Relaxed structures from a DFT study of Mo(CH2CHCH2)Cp adsorbed on Mo(111)

They can include metastable forms and reference structures, such as a clean host or a free molecule. Learned potentials proposed many of the starting structures, and made any amorphous part.

A slab (C8H10Mo85), relaxed in rev-vdW-DF2 with the first 42 atoms held:
103
Lattice="11.7814 0 0 -5.8907 10.203 0 0 0 27.5" pbc="T T F"
Mo 9.257 0.486 6
Mo 1.683 1.943 6
Mo 5.891 3.401 6
Mo -1.683 4.859 6
Mo 2.525 6.316 6
Mo 6.732 7.774 6
Mo -0.841 9.231 6
Mo 6.732 0.972 6.909
Mo -0.841 2.429 6.909
Mo 3.366 3.887 6.909
Mo 7.574 5.344 6.909
Mo 0 6.802 6.909
Mo 4.208 8.26 6.909
Mo -3.366 9.717 6.909
Mo 0 0 7.818
Mo 4.208 1.458 7.818
Mo 8.415 2.915 7.818
Mo 0.842 4.373 7.818
Mo 5.049 5.83 7.818
Mo -2.525 7.288 7.818
Mo 1.683 8.745 7.818
Mo 9.257 0.486 8.727
Mo 1.683 1.943 8.727
Mo 5.891 3.401 8.727
Mo -1.683 4.859 8.727
Mo 2.525 6.316 8.727
Mo 6.732 7.774 8.727
Mo -0.841 9.231 8.727
Mo 6.732 0.972 9.636
Mo -0.841 2.429 9.636
Mo 3.366 3.887 9.636
Mo 7.574 5.344 9.636
Mo 0 6.802 9.636
Mo 4.208 8.26 9.636
Mo -3.366 9.717 9.636
Mo 0 0 10.545
Mo 4.208 1.458 10.545
Mo 8.415 2.915 10.545
Mo 0.842 4.373 10.545
Mo 5.049 5.83 10.545
Mo -2.525 7.288 10.545
Mo 1.683 8.745 10.545
Mo 9.256 0.477 11.454
Mo 1.677 1.94 11.468
Mo 5.89 3.404 11.461
Mo -1.682 4.862 11.467
Mo 2.528 6.323 11.474
Mo 6.728 7.773 11.476
Mo -0.84 9.234 11.469
Mo 6.73 0.969 12.371
Mo -0.844 2.432 12.388
Mo 3.367 3.888 12.383
Mo 7.57 5.353 12.382
Mo -0.006 6.799 12.39
Mo 4.206 8.264 12.372
Mo -3.371 9.713 12.389
Mo 4.211 1.46 13.296
Mo 8.414 2.927 13.266
Mo 0.84 4.356 13.297
Mo 5.048 5.84 13.302
Mo -2.534 7.283 13.3
Mo 1.702 8.749 13.307
Mo 5.863 10.186 13.307
Mo 9.251 0.518 14.146
Mo 5.921 3.396 14.22
Mo -1.715 4.843 14.246
Mo 6.72 7.781 14.225
Mo 1.659 1.911 14.254
Mo 2.516 6.324 14.256
Mo -0.849 9.234 14.257
Mo 3.379 3.876 15.002
Mo -0.009 6.775 15.016
Mo -3.369 9.712 15.016
Mo 6.726 0.994 15.053
Mo -0.85 2.457 15.063
Mo 7.556 5.349 15.076
Mo 4.213 8.209 15.158
Mo 0.846 4.361 15.749
Mo -2.476 7.362 15.741
Mo 4.195 1.465 15.754
Mo 5.005 5.743 15.8
Mo 1.617 8.783 15.802
Mo -0.027 0.055 15.933
Mo 8.396 2.892 15.981
Mo 9.284 0.499 16.698
C 4.6 7.617 17.27
C 7.724 4.532 17.547
H 7.818 5.635 17.539
C 3.352 8.376 17.634
C 5.696 8.544 17.627
H 4.633 6.585 17.739
H 6.736 8.229 17.701
H 2.433 7.796 17.845
C 8.908 3.82 17.933
H 6.761 4.193 17.947
H -1.914 4.344 17.923
C 8.867 2.406 18.229
C 5.159 9.679 18.312
C 3.722 9.511 18.477
H 7.967 2.042 18.744
H 9.803 2.021 18.656
H 11.656 0.171 18.896
H 3.143 9.876 19.329

A slab (C8H10Mo85), relaxed in rev-vdW-DF2 with the first 42 atoms held:
103
Lattice="11.7814 0 0 -5.8907 10.203 0 0 0 27.5" pbc="T T F"
Mo 9.257 0.486 6
Mo 1.683 1.943 6
Mo 5.891 3.401 6
Mo -1.683 4.859 6
Mo 2.525 6.316 6
Mo 6.732 7.774 6
Mo -0.841 9.231 6
Mo 6.732 0.972 6.909
Mo -0.841 2.429 6.909
Mo 3.366 3.887 6.909
Mo 7.574 5.344 6.909
Mo 0 6.802 6.909
Mo 4.208 8.26 6.909
Mo -3.366 9.717 6.909
Mo 0 0 7.818
Mo 4.208 1.458 7.818
Mo 8.415 2.915 7.818
Mo 0.842 4.373 7.818
Mo 5.049 5.83 7.818
Mo -2.525 7.288 7.818
Mo 1.683 8.745 7.818
Mo 9.257 0.486 8.727
Mo 1.683 1.943 8.727
Mo 5.891 3.401 8.727
Mo -1.683 4.859 8.727
Mo 2.525 6.316 8.727
Mo 6.732 7.774 8.727
Mo -0.841 9.231 8.727
Mo 6.732 0.972 9.636
Mo -0.841 2.429 9.636
Mo 3.366 3.887 9.636
Mo 7.574 5.344 9.636
Mo 0 6.802 9.636
Mo 4.208 8.26 9.636
Mo -3.366 9.717 9.636
Mo 0 0 10.545
Mo 4.208 1.458 10.545
Mo 8.415 2.915 10.545
Mo 0.842 4.373 10.545
Mo 5.049 5.83 10.545
Mo -2.525 7.288 10.545
Mo 1.683 8.745 10.545
Mo 2.518 6.318 11.445
Mo 9.259 0.484 11.467
Mo 1.685 1.947 11.46
Mo 5.885 3.403 11.472
Mo -1.684 4.862 11.474
Mo 6.728 7.771 11.468
Mo -0.841 9.228 11.472
Mo 6.734 0.972 12.391
Mo -0.844 2.425 12.38
Mo 3.372 3.887 12.395
Mo 7.579 5.338 12.399
Mo 0.003 6.8 12.376
Mo 4.204 8.252 12.395
Mo -3.363 9.71 12.384
Mo 4.196 1.465 13.294
Mo 8.406 2.921 13.293
Mo 0.844 4.375 13.293
Mo 5.047 5.828 13.303
Mo -2.529 7.286 13.294
Mo 1.681 8.739 13.292
Mo 5.883 10.186 13.29
Mo 1.671 1.953 14.24
Mo 2.545 6.303 14.212
Mo 6.706 7.734 14.232
Mo 9.243 0.476 14.259
Mo 5.878 3.431 14.252
Mo -1.639 4.841 14.26
Mo -0.802 9.24 14.268
Mo 6.719 1.007 15.027
Mo -0.85 2.403 15.014
Mo 7.575 5.33 15.017
Mo -3.377 9.711 14.997
Mo 3.384 3.861 15.074
Mo -0.045 6.809 15.094
Mo 4.231 8.269 15.068
Mo 0.005 0.008 15.743
Mo 4.17 1.436 15.746
Mo 8.426 2.896 15.734
Mo -2.581 7.325 15.738
Mo 0.898 4.222 15.857
Mo 1.784 8.852 15.852
Mo 5.035 5.836 16.11
Mo 2.298 6.351 16.681
H -0.668 6.925 17.159
C 0.349 6.728 17.646
H -0.157 4.644 17.748
H 0.657 8.85 17.756
H 7.082 4.191 17.896
H 7.449 6.867 17.908
C 6.295 4.94 17.977
C 0.677 5.361 17.986
C 6.492 6.354 17.989
C 1.165 7.874 17.986
C 4.916 4.675 18.163
C 5.239 6.982 18.186
H 4.449 3.699 18.259
C 4.245 5.945 18.279
H 5.057 8.048 18.295
H 3.241 6.078 18.713
H 1.099 5.122 18.971
H 1.655 7.932 18.968

A slab (C8H10Mo85), relaxed in rev-vdW-DF2 with the first 42 atoms held:
103
Lattice="11.7814 0 0 -5.8907 10.203 0 0 0 27.5" pbc="T T F"
Mo 9.257 0.486 6
Mo 1.683 1.943 6
Mo 5.891 3.401 6
Mo -1.683 4.859 6
Mo 2.525 6.316 6
Mo 6.732 7.774 6
Mo -0.841 9.231 6
Mo 6.732 0.972 6.909
Mo -0.841 2.429 6.909
Mo 3.366 3.887 6.909
Mo 7.574 5.344 6.909
Mo 0 6.802 6.909
Mo 4.208 8.26 6.909
Mo -3.366 9.717 6.909
Mo 0 0 7.818
Mo 4.208 1.458 7.818
Mo 8.415 2.915 7.818
Mo 0.842 4.373 7.818
Mo 5.049 5.83 7.818
Mo -2.525 7.288 7.818
Mo 1.683 8.745 7.818
Mo 9.257 0.486 8.727
Mo 1.683 1.943 8.727
Mo 5.891 3.401 8.727
Mo -1.683 4.859 8.727
Mo 2.525 6.316 8.727
Mo 6.732 7.774 8.727
Mo -0.841 9.231 8.727
Mo 6.732 0.972 9.636
Mo -0.841 2.429 9.636
Mo 3.366 3.887 9.636
Mo 7.574 5.344 9.636
Mo 0 6.802 9.636
Mo 4.208 8.26 9.636
Mo -3.366 9.717 9.636
Mo 0 0 10.545
Mo 4.208 1.458 10.545
Mo 8.415 2.915 10.545
Mo 0.842 4.373 10.545
Mo 5.049 5.83 10.545
Mo -2.525 7.288 10.545
Mo 1.683 8.745 10.545
Mo 9.253 0.485 11.476
Mo 1.685 1.946 11.469
Mo 5.89 3.392 11.454
Mo -1.69 4.856 11.468
Mo 2.524 6.319 11.461
Mo 6.733 7.777 11.467
Mo -0.838 9.238 11.474
Mo 6.73 0.976 12.373
Mo -0.846 2.425 12.389
Mo 3.364 3.884 12.371
Mo 7.571 5.347 12.388
Mo 0.001 6.802 12.383
Mo 4.204 8.268 12.382
Mo -3.372 9.714 12.39
Mo 4.226 1.462 13.307
Mo 8.387 2.898 13.307
Mo 0.845 4.375 13.296
Mo 5.048 5.842 13.266
Mo -2.526 7.271 13.297
Mo 1.681 8.755 13.303
Mo 5.881 10.198 13.3
Mo 5.885 3.433 14.146
Mo 9.245 0.492 14.225
Mo 2.555 6.31 14.219
Mo 6.7 7.759 14.246
Mo 1.676 1.946 14.257
Mo -1.707 4.825 14.254
Mo -0.85 9.238 14.256
Mo -0.845 2.424 15.016
Mo 0.013 6.79 15.002
Mo -3.375 9.69 15.015
Mo 3.36 3.909 15.053
Mo 7.566 5.371 15.063
Mo 4.19 8.264 15.075
Mo 6.737 0.921 15.159
Mo 0.048 0.074 15.741
Mo -2.52 7.276 15.749
Mo 4.141 1.495 15.802
Mo 0.829 4.38 15.754
Mo 1.641 8.655 15.801
Mo 8.388 2.97 15.933
Mo 5.03 5.807 15.981
Mo 5.918 3.414 16.699
C 7.121 0.327 17.27
C 4.358 7.447 17.547
H 4.455 8.549 17.538
C 5.874 1.087 17.634
C 8.218 1.252 17.627
H 9.258 0.936 17.698
H 1.263 9.497 17.737
H 4.954 0.507 17.845
C 5.542 6.734 17.933
H 3.394 7.109 17.946
H 6.502 7.257 17.921
C 5.502 5.32 18.229
C 7.683 2.388 18.311
C 6.245 2.222 18.477
H 6.44 4.938 18.656
H 4.604 4.954 18.745
H 8.29 3.082 18.896
H 5.668 2.586 19.329

A slab (C8H10Mo85), relaxed in rev-vdW-DF2 with the first 42 atoms held:
103
Lattice="11.7814 0 0 -5.8907 10.203 0 0 0 27.5" pbc="T T F"
Mo 9.257 0.486 6
Mo 1.683 1.943 6
Mo 5.891 3.401 6
Mo -1.683 4.859 6
Mo 2.525 6.316 6
Mo 6.732 7.774 6
Mo -0.841 9.231 6
Mo 6.732 0.972 6.909
Mo -0.841 2.429 6.909
Mo 3.366 3.887 6.909
Mo 7.574 5.344 6.909
Mo 0 6.802 6.909
Mo 4.208 8.26 6.909
Mo -3.366 9.717 6.909
Mo 0 0 7.818
Mo 4.208 1.458 7.818
Mo 8.415 2.915 7.818
Mo 0.842 4.373 7.818
Mo 5.049 5.83 7.818
Mo -2.525 7.288 7.818
Mo 1.683 8.745 7.818
Mo 9.257 0.486 8.727
Mo 1.683 1.943 8.727
Mo 5.891 3.401 8.727
Mo -1.683 4.859 8.727
Mo 2.525 6.316 8.727
Mo 6.732 7.774 8.727
Mo -0.841 9.231 8.727
Mo 6.732 0.972 9.636
Mo -0.841 2.429 9.636
Mo 3.366 3.887 9.636
Mo 7.574 5.344 9.636
Mo 0 6.802 9.636
Mo 4.208 8.26 9.636
Mo -3.366 9.717 9.636
Mo 0 0 10.545
Mo 4.208 1.458 10.545
Mo 8.415 2.915 10.545
Mo 0.842 4.373 10.545
Mo 5.049 5.83 10.545
Mo -2.525 7.288 10.545
Mo 1.683 8.745 10.545
Mo 9.254 0.485 11.458
Mo 1.678 1.937 11.468
Mo 5.889 3.402 11.47
Mo -1.682 4.862 11.468
Mo 2.524 6.317 11.469
Mo 6.732 7.772 11.475
Mo -0.841 9.234 11.474
Mo 6.724 0.968 12.38
Mo -0.846 2.428 12.393
Mo 3.368 3.876 12.377
Mo 7.572 5.349 12.38
Mo -0.007 6.797 12.387
Mo 4.205 8.264 12.353
Mo -3.362 9.708 12.389
Mo 4.205 1.452 13.304
Mo 8.41 2.933 13.28
Mo 0.839 4.351 13.294
Mo 5.04 5.849 13.307
Mo -2.524 7.287 13.305
Mo 1.699 8.746 13.298
Mo 5.866 10.194 13.303
Mo 9.232 0.522 14.14
Mo 5.917 3.399 14.231
Mo -1.71 4.843 14.242
Mo 2.499 6.308 14.194
Mo 6.742 7.769 14.209
Mo 1.656 1.893 14.253
Mo -0.81 9.216 14.269
Mo 3.366 3.871 14.993
Mo 0.015 6.77 15.021
Mo -3.372 9.703 15.029
Mo 6.71 0.991 15.059
Mo -0.839 2.451 15.062
Mo 7.556 5.364 15.076
Mo 4.204 8.264 15.106
Mo -2.475 7.36 15.748
Mo 4.196 1.459 15.758
Mo 0.848 4.349 15.75
Mo 4.967 5.754 15.772
Mo 1.746 8.729 15.894
Mo 5.83 10.171 15.913
Mo 8.374 2.907 15.985
Mo 9.222 0.577 16.713
C 3.623 7.756 17.292
C 5.021 8.299 17.324
C 7.736 4.6 17.513
H 7.806 5.707 17.473
H 3.46 6.678 17.501
H 5.858 7.607 17.502
H -1.88 4.475 17.806
C 8.956 3.93 17.875
H 6.802 4.26 17.976
C 2.774 8.737 18.037
C 4.976 9.575 18.087
C 8.95 2.536 18.24
H 1.834 8.45 18.526
H 9.917 2.181 18.618
C 3.639 9.733 18.626
H 5.852 9.97 18.614
H 8.086 2.191 18.824
H 9.279 0.118 19.509

A slab (C8H10Mo85), relaxed in rev-vdW-DF2 with the first 42 atoms held:
103
Lattice="11.7814 0 0 -5.8907 10.203 0 0 0 27.5" pbc="T T F"
Mo 9.257 0.486 6
Mo 1.683 1.943 6
Mo 5.891 3.401 6
Mo -1.683 4.859 6
Mo 2.525 6.316 6
Mo 6.732 7.774 6
Mo -0.841 9.231 6
Mo 6.732 0.972 6.909
Mo -0.841 2.429 6.909
Mo 3.366 3.887 6.909
Mo 7.574 5.344 6.909
Mo 0 6.802 6.909
Mo 4.208 8.26 6.909
Mo -3.366 9.717 6.909
Mo 0 0 7.818
Mo 4.208 1.458 7.818
Mo 8.415 2.915 7.818
Mo 0.842 4.373 7.818
Mo 5.049 5.83 7.818
Mo -2.525 7.288 7.818
Mo 1.683 8.745 7.818
Mo 9.257 0.486 8.727
Mo 1.683 1.943 8.727
Mo 5.891 3.401 8.727
Mo -1.683 4.859 8.727
Mo 2.525 6.316 8.727
Mo 6.732 7.774 8.727
Mo -0.841 9.231 8.727
Mo 6.732 0.972 9.636
Mo -0.841 2.429 9.636
Mo 3.366 3.887 9.636
Mo 7.574 5.344 9.636
Mo 0 6.802 9.636
Mo 4.208 8.26 9.636
Mo -3.366 9.717 9.636
Mo 0 0 10.545
Mo 4.208 1.458 10.545
Mo 8.415 2.915 10.545
Mo 0.842 4.373 10.545
Mo 5.049 5.83 10.545
Mo -2.525 7.288 10.545
Mo 1.683 8.745 10.545
Mo 9.256 0.49 11.465
Mo 1.681 1.952 11.471
Mo 5.887 3.403 11.473
Mo -1.678 4.862 11.481
Mo 2.521 6.309 11.455
Mo 6.728 7.769 11.456
Mo -0.844 9.227 11.467
Mo 6.729 0.969 12.383
Mo -0.842 2.437 12.395
Mo 3.36 3.894 12.374
Mo 7.581 5.339 12.384
Mo 0.003 6.785 12.374
Mo 4.2 8.262 12.366
Mo -3.362 9.713 12.375
Mo 4.187 1.474 13.289
Mo 8.417 2.912 13.301
Mo 0.859 4.395 13.322
Mo 5.018 5.816 13.3
Mo -2.512 7.279 13.291
Mo 1.664 8.726 13.285
Mo 5.883 10.198 13.284
Mo 9.24 0.476 14.245
Mo 1.657 1.958 14.215
Mo 5.888 3.394 14.245
Mo 2.501 6.346 14.158
Mo 6.701 7.768 14.217
Mo -0.819 9.209 14.202
Mo -1.651 4.87 14.278
Mo 6.696 0.975 15.011
Mo -0.846 2.416 15.021
Mo 7.58 5.337 15.005
Mo 4.213 8.275 15.038
Mo -3.362 9.71 15.001
Mo 3.384 3.84 15.145
Mo -0.082 6.875 15.218
Mo 8.416 2.902 15.74
Mo 5.878 10.174 15.747
Mo 4.227 1.354 15.785
Mo 5.07 5.885 15.809
Mo -2.666 7.31 15.79
Mo 0.879 4.373 15.948
Mo 1.763 8.717 15.946
Mo 2.542 6.295 16.712
C 3.442 3.075 17.239
C -0.874 7.101 17.368
C 2.007 3.17 17.605
C 4.011 4.418 17.601
C 0.073 8.197 17.563
H -0.368 9.2 17.572
H 4.022 2.214 17.703
H -1.898 7.429 17.724
H 1.402 2.281 17.781
H 5.098 4.494 17.791
H -0.645 6.17 17.905
C 1.42 8.04 18.052
C 1.783 4.428 18.282
C 3.057 5.119 18.457
H 1.628 7.094 18.593
H 1.871 8.891 18.582
H 0.912 4.612 18.915
H 3.333 5.713 19.33
